Relaxed surfaces of SiMg34Te36 (P-4m2)

Miller indices refer to the conventional cell with roughly a = 13.6 Å, c = 12.8 Å. A slab's termination, or an adsorbate's site, needn't be the most stable one. Unless it was free, the lattice is the bulk crystal's, which may come from another functional.

A (100) slab (34 Mg, 1 Si and 36 Te atoms), relaxed in r2SCAN+rVV10 with the first 36 atoms held:
71
Lattice="12.7945 0 0 0 13.6108 0 0 0 28.1486" pbc="T T F"
Te 4.947 0 11.515
Te 11.305 0 11.526
Mg 9.509 2.358 11.542
Mg 9.509 11.253 11.542
Te 4.735 4.483 11.671
Te 11.205 4.55 11.732
Mg 3.222 6.805 11.723
Mg 9.558 6.805 11.686
Te 4.735 9.128 11.671
Te 11.205 9.061 11.732
Mg 3.286 2.096 11.804
Mg 3.286 11.515 11.804
Mg 6.339 0 13.86
Te 8.059 2.225 13.929
Mg 6.397 4.474 13.92
Te 7.941 6.805 13.949
Mg 6.397 9.136 13.92
Te 8.059 11.386 13.929
Mg 0.058 0 14.002
Te 1.589 2.286 13.996
Mg 0 4.566 14.013
Te 1.635 6.805 14.006
Mg 0 9.044 14.013
Te 1.589 11.325 13.996
Te 4.866 0 16.252
Te 11.195 0 16.252
Mg 3.237 2.24 16.252
Mg 9.572 2.277 16.252
Te 4.853 4.503 16.252
Te 11.159 4.56 16.252
Mg 3.286 6.805 16.252
Mg 9.508 6.805 16.252
Te 4.853 9.108 16.252
Te 11.159 9.05 16.252
Mg 9.572 11.334 16.252
Mg 3.237 11.371 16.252
Te 11.552 4.519 7.032
Te 11.552 9.092 7.032
Te 11.636 0 7.417
Mg 10.314 6.805 7.719
Mg 10.207 2.385 7.931
Mg 10.207 11.226 7.931
Te 7.912 2.046 9.315
Te 8.002 6.805 9.294
Te 7.912 11.565 9.315
Te 1.798 6.805 9.392
Te 1.614 2.068 9.49
Mg 0.154 4.582 9.459
Mg 0.154 9.029 9.459
Te 1.614 11.543 9.49
Si 0.182 0 9.563
Mg 6.775 4.404 9.866
Mg 6.775 9.206 9.866
Mg 0.303 0 18.118
Mg 0.297 4.548 18.09
Mg 0.297 9.063 18.09
Mg 6.707 0 18.545
Te 8.261 2.265 18.608
Mg 6.695 4.519 18.551
Te 8.214 6.805 18.612
Mg 6.695 9.092 18.551
Te 8.261 11.346 18.608
Te 1.671 2.276 18.678
Te 1.699 6.805 18.663
Te 1.671 11.335 18.678
Mg 3.987 2.265 20.262
Mg 4.005 6.805 20.266
Mg 3.987 11.346 20.262
Te 5.195 0 20.941
Te 5.192 4.53 20.95
Te 5.192 9.081 20.95

A (112) slab (68 Mg, 2 Si and 72 Te atoms), relaxed in r2SCAN+rVV10 with the first 54 atoms held:
142
Lattice="19.2485 0 0 0 23.1129 0 0 0 25.1214" pbc="T T F"
Mg 19.063 14.969 10.745
Mg 12.852 15.062 10.742
Mg 3.202 3.518 10.808
Mg 16.02 3.548 10.805
Mg 6.422 15.048 10.768
Mg 9.81 3.509 10.89
Te 1.597 5.754 11.138
Te 8.028 5.639 11.215
Te 4.812 17.288 11.229
Te 11.225 17.275 11.249
Te 17.648 17.311 11.225
Te 14.436 5.769 11.286
Mg 16.127 7.992 11.576
Mg 0 19.543 11.65
Mg 12.846 19.465 11.632
Mg 9.624 7.878 11.722
Mg 3.121 8.057 11.673
Mg 6.403 19.529 11.729
Te 1.463 10.209 11.915
Te 11.095 21.781 11.952
Te 7.996 10.123 12.084
Te 4.79 21.727 12.106
Te 17.661 21.763 12.137
Te 14.506 10.214 12.165
Mg 16.099 12.501 12.385
Mg 12.773 1.041 12.531
Mg 9.624 12.346 12.488
Mg 0 0.887 12.634
Mg 3.149 12.192 12.591
Mg 6.475 0.732 12.736
Te 4.881 3.019 12.957
Te 17.62 3.11 13.037
Te 8.037 14.582 12.984
Te 14.415 14.619 13.015
Te 11.087 3.024 13.207
Te 1.47 14.565 13.17
Mg 12.746 5.176 13.448
Mg 0 5.354 13.4
Mg 16.027 16.816 13.393
Mg 6.503 5.24 13.545
Mg 9.624 16.802 13.472
Mg 3.222 16.88 13.489
Te 4.812 7.464 13.836
Te 17.652 7.594 13.906
Te 8.024 19.034 13.896
Te 1.601 19.071 13.872
Te 14.436 19.058 13.892
Te 11.221 7.479 13.983
Mg 0.185 9.724 14.231
Mg 6.396 9.685 14.316
Mg 12.827 9.715 14.314
Mg 3.228 21.284 14.379
Mg 16.046 21.297 14.353
Mg 9.439 21.377 14.377
Te 2.819 11.609 6.192
Mg 5.009 10.599 7.18
Te 4.086 22.514 7.42
Te 14.26 11.088 7.53
Te 17.825 22.671 7.458
Te 7.733 10.917 7.593
Mg 1.249 22.301 7.822
Te 10.865 22.442 7.874
Te 17.227 4.049 8.335
Mg 2.946 13.204 8.274
Te 14.023 15.794 8.346
Te 11.028 3.902 8.436
Te 7.759 15.638 8.399
Te 4.666 3.885 8.466
Mg 15.237 13.43 8.487
Te 1.341 15.429 8.502
Mg 5.626 1.359 8.596
Mg 8.92 13.156 8.57
Mg 18.594 1.798 8.736
Mg 12.28 1.537 8.781
Mg 16.498 10.43 8.81
Mg 18.79 5.956 9.339
Te 4.635 8.432 9.266
Te 1.457 19.882 9.331
Te 14.294 20.078 9.346
Mg 6.004 6.061 9.428
Te 11.055 8.385 9.403
Mg 2.776 17.486 9.41
Te 7.961 20.158 9.426
Mg 12.351 6.034 9.496
Mg 9.214 17.654 9.452
Mg 15.56 17.727 9.451
Te 18.02 8.483 9.66
Mg 16.186 22.046 9.739
Mg 12.773 10.48 9.844
Mg 3.249 21.929 9.944
Si 9.553 22.102 9.894
Mg 6.384 10.506 9.954
Te 17.466 12.816 10.029
Te 11.175 12.833 10.231
Te 1.571 1.209 10.34
Te 14.525 1.207 10.323
Te 8.009 1.053 10.352
Te 4.753 12.832 10.399
Te 14.377 0.401 14.723
Te 4.901 12.025 14.799
Te 11.195 12.024 14.781
Te 17.633 12.18 14.77
Te 1.55 0.4 14.89
Te 7.842 0.417 15.092
Mg 16.008 2.727 15.168
Si 19.177 14.244 15.227
Mg 12.873 14.417 15.178
Mg 3.148 2.752 15.277
Mg 6.562 14.299 15.383
Te 8.396 4.75 15.461
Mg 2.727 7.199 15.625
Te 1.43 4.848 15.718
Mg 15.628 7.172 15.693
Te 17.585 16.188 15.696
Mg 5.936 18.618 15.67
Mg 18.838 18.692 15.669
Mg 12.4 18.859 15.712
Mg 9.166 7.277 15.782
Te 4.67 16.268 15.776
Te 11.081 16.464 15.79
Te 14.259 4.801 15.855
Mg 6.874 2.803 16.311
Mg 2.656 11.696 16.341
Mg 8.97 11.435 16.385
Mg 15.251 11.873 16.526
Mg 18.545 0.077 16.551
Te 10.965 20.916 16.619
Mg 5.613 22.916 16.635
Te 1.404 9.331 16.685
Te 14.29 9.348 16.655
Te 17.384 20.707 16.722
Mg 12.57 0.029 16.847
Te 7.603 9.183 16.787
Te 4.398 20.552 16.775
Te 1.241 13.904 17.248
Mg 10.873 14.044 17.299
Te 17.358 2.316 17.528
Te 4.635 2.145 17.591
Te 8.201 13.675 17.663
Te 13.71 13.831 17.701
Mg 14.634 2.634 17.942
Te 12.443 1.624 18.929

A (100) slab (34 Mg, 1 Si and 36 Te atoms), relaxed in r2SCAN+rVV10 with the first 23 atoms held:
71
Lattice="12.7945 0 0 0 13.6108 0 0 0 25.6917" pbc="T T F"
Mg 3.286 2.096 11.608
Mg 3.286 11.515 11.608
Te 4.735 4.483 11.741
Te 11.205 4.55 11.679
Mg 3.222 6.805 11.689
Mg 9.558 6.805 11.725
Te 4.735 9.128 11.741
Te 11.205 9.061 11.679
Te 4.947 0 11.897
Te 11.305 0 11.886
Mg 9.509 2.358 11.87
Mg 9.509 11.253 11.87
Si 0 0 13.965
Te 1.49 2.079 13.965
Te 7.848 2.068 13.965
Mg 6.456 4.414 13.965
Mg 12.737 4.556 13.965
Te 1.599 6.805 13.965
Te 7.928 6.805 13.965
Mg 12.737 9.055 13.965
Mg 6.456 9.197 13.965
Te 1.49 11.531 13.965
Te 7.848 11.542 13.965
Te 11.295 4.553 6.943
Te 11.295 9.057 6.943
Te 5.005 0 6.984
Te 4.99 4.521 6.985
Te 4.99 9.089 6.985
Te 11.316 0 7.081
Mg 3.657 2.253 7.634
Mg 3.685 6.805 7.647
Mg 3.657 11.358 7.634
Mg 9.997 2.295 7.689
Mg 9.954 6.805 7.654
Mg 9.997 11.316 7.689
Mg 12.732 4.564 9.3
Mg 12.732 9.047 9.3
Mg 0.04 0 9.365
Te 1.571 2.298 9.43
Mg 6.336 4.487 9.408
Te 1.59 6.805 9.423
Mg 6.336 9.124 9.408
Te 1.571 11.312 9.43
Mg 6.263 0 9.477
Te 7.994 2.232 9.531
Te 7.915 6.805 9.487
Te 7.994 11.379 9.531
Te 4.757 0 15.963
Te 11.279 0 16.006
Mg 9.464 2.355 16.122
Mg 9.464 11.256 16.122
Te 4.696 4.488 16.179
Te 11.172 4.558 16.228
Te 4.696 9.122 16.179
Te 11.172 9.053 16.228
Mg 9.493 6.805 16.294
Mg 3.155 6.805 16.352
Mg 3.206 2.139 16.5
Mg 3.206 11.472 16.5
Mg 6.804 0 17.715
Mg 6.824 4.472 17.937
Mg 6.824 9.139 17.937
Mg 0.471 0 18.012
Mg 0.406 4.567 18.062
Mg 0.406 9.044 18.062
Te 8.202 2.204 18.57
Te 8.048 6.805 18.644
Te 8.202 11.407 18.57
Te 1.759 6.805 18.747
Te 1.661 2.282 18.788
Te 1.661 11.329 18.788

A (111) slab (68 Mg, 2 Si and 72 Te atoms), relaxed in r2SCAN+rVV10 with the first 62 atoms held:
142
Lattice="18.6803 0 0 8.7632 16.4972 0 0 0 29.7024" pbc="T T F"
Mg 13.695 8.449 11.547
Mg 17.083 2.776 11.628
Mg 10.502 13.776 11.64
Te 16.427 8.012 11.949
Te 13.25 13.58 11.926
Te 19.811 2.543 12.06
Mg 17.559 10.555 12.217
Mg 21.039 5.06 12.322
Mg 14.259 16.159 12.392
Te 20.315 10.312 12.622
Te 17.058 15.949 12.576
Te 5.022 4.725 12.81
Mg 5.949 7.25 12.833
Mg 21.388 12.857 12.981
Mg 9.384 1.967 13.129
Te 8.897 7.064 13.076
Te 12.144 1.66 13.24
Te 24.155 12.668 13.257
Mg 9.957 9.744 13.545
Mg 25.27 15.191 13.536
Mg 13.197 4.174 13.615
Te 15.971 3.986 13.89
Te 12.671 9.485 13.913
Te 9.34 14.976 13.879
Mg 1.877 0.912 14.205
Mg 17.083 6.532 14.201
Mg 13.766 12.042 14.171
Te 16.522 11.832 14.478
Te 4.542 1.024 14.555
Te 19.811 6.214 14.574
Mg 20.956 8.751 14.851
Mg 17.559 14.402 14.851
Te 8.036 3.124 15.148
Te 5.053 8.571 15.128
Te 20.315 14.111 15.224
Mg 12.659 0.147 15.531
Mg 9.384 5.425 15.498
Mg 6.051 11.131 15.502
Te 12.144 5.432 15.824
Te 8.822 10.918 15.812
Te 24.194 16.411 15.789
Mg 9.957 13.456 16.087
Mg 16.475 2.433 16.157
Mg 13.244 7.962 16.166
Te 15.996 7.763 16.445
Te 12.671 13.206 16.462
Te 19.339 2.112 16.626
Mg 13.695 15.787 16.573
Mg 17.126 10.295 16.721
Te 4.542 4.437 16.892
Mg 20.558 4.803 16.87
Te 19.877 10.049 17.08
Te 16.427 15.57 17.126
Mg 8.792 1.643 17.31
Mg 5.495 6.945 17.381
Mg 20.956 12.597 17.486
Te 8.295 6.849 17.643
Te 11.543 1.324 17.776
Te 23.733 12.404 17.753
Mg 12.659 3.843 18.063
Mg 9.369 9.368 18.075
Mg 24.629 15.021 18.156
Te 1.968 2.224 7.222
Te 13.709 14.129 7.249
Te 16.849 8.253 7.342
Mg 12.026 16.235 7.712
Te 5.67 4.9 7.894
Te 20.9 10.497 7.949
Te 17.861 16.164 8.011
Mg 2.948 4.611 8.216
Mg 18.163 10.341 8.219
Te 12.801 1.888 8.528
Te 24.761 12.835 8.514
Mg 15.24 15.98 8.453
Te 9.459 7.172 8.913
Mg 22.059 12.711 8.923
Mg 10.171 1.916 8.988
Mg 6.6 7.122 9.052
Te 13.245 9.737 9.149
Te 16.596 4.178 9.33
Te 9.901 15.174 9.327
Mg 25.852 15.114 9.443
Mg 13.952 4.125 9.456
Mg 17.471 6.822 9.502
Mg 14.11 12.389 9.488
Mg 10.65 9.658 9.659
Mg 1.878 1.341 9.799
Te 20.326 6.385 9.952
Te 16.926 12.155 9.98
Te 4.88 1.098 10.064
Mg 21.292 9.017 10.233
Mg 18.147 14.633 10.324
Mg 5.843 3.746 10.403
Te 5.43 8.935 10.678
Te 20.896 14.418 10.734
Te 8.838 3.613 10.795
Mg 13.199 0.491 10.898
Mg 6.494 11.513 10.901
Si 9.917 5.917 11.04
Te 15.947 0.239 11.316
Te 12.475 5.775 11.304
Te 9.251 11.269 11.346
Te 15.464 3.716 18.388
Te 12.141 9.225 18.39
Te 8.882 14.832 18.364
Si 1.194 0.665 18.658
Mg 16.485 6.307 18.801
Mg 13.282 11.728 18.797
Te 3.729 0.492 18.911
Te 19.275 6.029 19.009
Te 16.059 11.548 18.989
Mg 5.012 3.145 19.257
Mg 20.433 8.575 19.437
Mg 17.214 14.086 19.455
Te 7.748 2.908 19.634
Te 4.567 8.328 19.649
Te 20.009 13.707 19.846
Mg 24.325 11.1 19.991
Mg 16.163 1.713 20.083
Mg 8.941 5.488 20.063
Mg 12.966 7.273 20.169
Mg 20.985 16.424 20.238
Mg 9.763 12.942 20.274
Te 11.636 4.97 20.4
Te 8.378 10.615 20.353
Mg 20.243 4.097 20.623
Te 23.763 15.885 20.57
Te 18.928 1.596 20.793
Mg 16.892 9.64 20.777
Mg 13.555 15.112 20.762
Te 15.508 7.331 21.15
Te 12.261 12.783 21.183
Mg 5.249 6.132 21.266
Mg 8.796 1.041 21.418
Mg 20.965 11.684 21.552
Te 16.049 15.234 21.684
Te 3.953 3.824 21.758
Te 19.395 9.483 21.814
Mg 6.501 9.123 22.008
Te 11.217 1.073 22.421
Te 7.638 6.675 22.367
Te 23.539 11.387 22.565

A (201) slab (68 Mg, 2 Si and 72 Te atoms), relaxed in r2SCAN+rVV10 with the first 52 atoms held:
142
Lattice="13.6108 0 0 0 28.9837 0 0 0 26.576" pbc="T T F"
Mg 6.805 0.995 11.115
Te 0 10.243 11.154
Te 2.079 6.22 11.357
Te 11.531 6.22 11.357
Te 6.805 6.316 11.409
Mg 0 26.116 11.523
Mg 4.474 26.139 11.604
Mg 9.136 26.139 11.604
Te 0 2.612 11.794
Te 4.55 2.428 11.93
Te 9.061 2.428 11.93
Mg 2.24 22.254 12.178
Mg 6.805 22.298 12.201
Mg 11.371 22.254 12.178
Te 6.805 27.489 12.354
Te 2.225 27.602 12.392
Te 11.386 27.602 12.392
Mg 4.566 18.345 12.634
Mg 9.044 18.345 12.634
Mg 0 18.391 12.671
Te 0 23.692 12.943
Te 4.503 23.681 12.937
Te 9.108 23.681 12.937
Mg 6.805 14.395 13.168
Mg 2.358 14.283 13.273
Mg 11.253 14.283 13.273
Te 2.286 19.74 13.395
Te 11.325 19.74 13.395
Te 6.805 19.786 13.408
Mg 4.414 10.604 13.689
Mg 9.197 10.604 13.689
Te 4.55 15.871 13.901
Te 9.061 15.871 13.901
Te 0 15.861 14.13
Mg 6.805 6.68 14.181
Mg 2.096 6.698 14.282
Mg 11.515 6.698 14.282
Te 2.068 11.833 14.343
Te 11.542 11.833 14.343
Te 6.805 11.904 14.381
Mg 0 2.816 14.707
Mg 4.566 2.76 14.689
Mg 9.044 2.76 14.689
Te 4.483 8.04 14.846
Te 9.128 8.04 14.846
Te 0 8.3 14.807
Mg 6.805 27.791 15.123
Mg 2.277 27.847 15.153
Mg 11.334 27.847 15.153
Te 2.286 4.171 15.421
Te 11.325 4.171 15.421
Te 6.805 4.207 15.452
Te 4.493 4.9 7.861
Te 9.117 4.9 7.861
Mg 6.805 3.538 7.96
Mg 2.363 3.278 8.078
Mg 11.248 3.278 8.078
Te 6.805 0.759 8.236
Te 0 4.789 8.198
Te 1.994 0.617 8.317
Te 11.617 0.617 8.317
Mg 4.393 28.511 8.472
Mg 9.217 28.511 8.472
Te 4.509 25.759 8.742
Te 9.102 25.759 8.742
Te 0 26.015 8.707
Mg 2.106 24.447 9.11
Mg 11.505 24.447 9.11
Te 2.344 21.74 9.288
Te 11.267 21.74 9.288
Te 6.805 21.796 9.326
Mg 6.805 24.506 9.489
Te 4.528 18.065 9.76
Te 9.083 18.065 9.76
Te 0 17.832 9.887
Mg 0 20.564 10.005
Te 6.805 13.97 10.249
Mg 6.805 16.675 10.322
Te 2.005 13.907 10.503
Te 11.606 13.907 10.503
Mg 2.381 16.558 10.541
Mg 11.23 16.558 10.541
Mg 4.585 20.752 10.607
Mg 9.026 20.752 10.607
Si 0 4.948 10.735
Mg 4.498 4.921 10.663
Mg 9.112 4.921 10.663
Mg 4.411 12.631 10.697
Mg 9.2 12.631 10.697
Te 4.254 9.961 10.914
Te 9.357 9.961 10.914
Mg 2.273 1.059 11.084
Mg 11.337 1.059 11.084
Mg 6.805 9.041 11.324
Mg 0 12.472 12.464
Mg 1.83 9.285 12.783
Mg 11.781 9.285 12.783
Te 0 0.298 15.715
Te 4.563 0.26 15.787
Te 9.048 0.26 15.787
Mg 0 24.087 15.968
Mg 4.489 24.008 16.06
Mg 9.121 24.008 16.06
Mg 2.179 20.116 16.401
Mg 11.431 20.116 16.401
Te 6.805 25.387 16.361
Te 2.265 25.491 16.472
Te 11.346 25.491 16.472
Mg 6.805 20.131 16.563
Si 0 16.182 16.787
Mg 4.57 16.136 16.872
Mg 9.041 16.136 16.872
Te 4.474 21.423 16.905
Te 9.136 21.423 16.905
Te 0 21.548 16.96
Mg 2.33 12.316 17.295
Mg 11.281 12.316 17.295
Mg 6.805 12.307 17.367
Te 2.063 17.466 17.39
Te 11.548 17.466 17.39
Te 6.805 17.587 17.42
Te 0 13.928 17.818
Mg 4.437 8.357 17.922
Mg 9.173 8.357 17.922
Te 4.533 13.705 17.947
Te 9.078 13.705 17.947
Mg 0 8.429 18.014
Te 6.805 9.692 18.005
Mg 0 1.244 18.359
Mg 4.557 1.246 18.408
Mg 9.053 1.246 18.408
Mg 2.29 4.504 18.385
Mg 11.321 4.504 18.385
Mg 6.805 4.575 18.41
Te 2.236 9.895 18.425
Te 11.375 9.895 18.425
Te 0 5.88 18.881
Te 4.516 5.902 19.038
Te 9.095 5.902 19.038
Te 2.264 1.965 19.573
Te 6.805 2.03 19.61
Te 11.347 1.965 19.573
